Relaxed crystal structures

Sr3SnO (Pm-3m), relaxed in HSE06:
{"group": "Pm-3m", "cell": {"a": 5.146}, "sites": [["Sr", "3c", 0, 0.5, 0.5], ["Sn", "1a", 0, 0, 0], ["O", "1b", 0.5, 0.5, 0.5]]}

Ba3SnO (Pm-3m), relaxed in HSE06:
{"group": "Pm-3m", "cell": {"a": 5.461}, "sites": [["Ba", "3c", 0, 0.5, 0.5], ["Sn", "1a", 0, 0, 0], ["O", "1b", 0.5, 0.5, 0.5]]}

Cs2SnAs2 (Ibam), relaxed in HSE06:
{"group": "Ibam", "cell": {"a": 7.843, "b": 14.814, "c": 7.003}, "sites": [["Cs", "8j", 0.1633, 0.3543, 0], ["Sn", "4a", 0, 0, 0.25], ["As", "8j", 0.1724, 0.0975, 0]]}

Cs2SnBi2 (Ibam), relaxed in HSE06:
{"group": "Ibam", "cell": {"a": 8.285, "b": 15.88, "c": 7.71}, "sites": [["Cs", "8j", 0.1736, 0.3621, 0], ["Sn", "4a", 0, 0, 0.25], ["Bi", "8j", 0.1724, 0.1056, 0]]}

Cs5BiSnTe3 (P1), relaxed in HSE06:
{"group": "P1", "cell": {"a": 9.517, "b": 9.085, "c": 8.13, "alpha": 65.48, "beta": 63.37, "gamma": 79.96}, "sites": [["Sn", "1a", 0, 0, 0], ["Bi", "1a", 0.267, 0.898, 0.0841], ["Te", "1a", 0.7307, 0.108, 0.261], ["Te", "1a", 0.0766, 0.2699, 0.6341], ["Te", "1a", 0.8718, 0.7452, 0.9945], ["Cs", "1a", 0.3178, 0.9088, 0.5474], ["Cs", "1a", 0.6718, 0.1132, 0.7794], ["Cs", "1a", 0.0898, 0.3452, 0.1099], ["Cs", "1a", 0.8834, 0.6866, 0.5411], ["Cs", "1a", 0.4828, 0.4943, 0.2594]]}

Cs2SnBi2 (P42/mcm), relaxed in HSE06:
{"group": "P4_2/mcm", "cell": {"a": 8.119, "c": 7.753}, "sites": [["Cs", "4j", 0.2915, 0.2915, 0.5], ["Sn", "2b", 0, 0, 0.25], ["Bi", "4i", 0.1918, 0.1918, 0]]}

Cs4PbSnBi4 (I222), relaxed in HSE06:
{"group": "I222", "cell": {"a": 8.299, "b": 15.915, "c": 7.793}, "sites": [["Cs", "8k", 0.1739, 0.3626, 0.2486], ["Sn", "2a", 0, 0, 0], ["Pb", "2c", 0, 0, 0.5], ["Bi", "8k", 0.1742, 0.1071, 0.2429]]}

Cs4ZrSnBi4 (I222), relaxed in HSE06:
{"group": "I222", "cell": {"a": 8.57, "b": 15.924, "c": 7.246}, "sites": [["Cs", "8k", 0.164, 0.3565, 0.2573], ["Sn", "2a", 0, 0, 0], ["Zr", "2c", 0, 0, 0.5], ["Bi", "8k", 0.183, 0.104, 0.2533]]}
